Relaxed surfaces of ZnFe14Be (P4/mmm)

Miller indices refer to the conventional cell with roughly a = 2.9 Å, c = 22.5 Å. A slab's termination, or an adsorbate's site, needn't be the most stable one. Unless it was free, the lattice is the bulk crystal's, which may come from another functional.

A (001) slab (1 Be, 14 Fe and 1 Zn atoms, net moment 36.8 μB), relaxed in r2SCAN with the first 10 atoms held:
16
Lattice="2.8726 0 0 0 2.8726 0 0 0 35.092" pbc="T T F"
Fe 1.436 1.436 11.403
Fe 0 0 12.834
Fe 1.436 1.436 14.259
Fe 0 0 15.684
Fe 1.436 1.436 17.059
Be 0 0 18.315
Fe 1.436 1.436 19.572
Fe 0 0 20.947
Fe 1.436 1.436 22.372
Fe 0 0 23.797
Zn 0 0 7.112
Fe 1.436 1.436 8.588
Fe 0 0 9.989
Fe 1.436 1.436 25.225
Fe 0 0 26.679
Fe 1.436 1.436 28.015
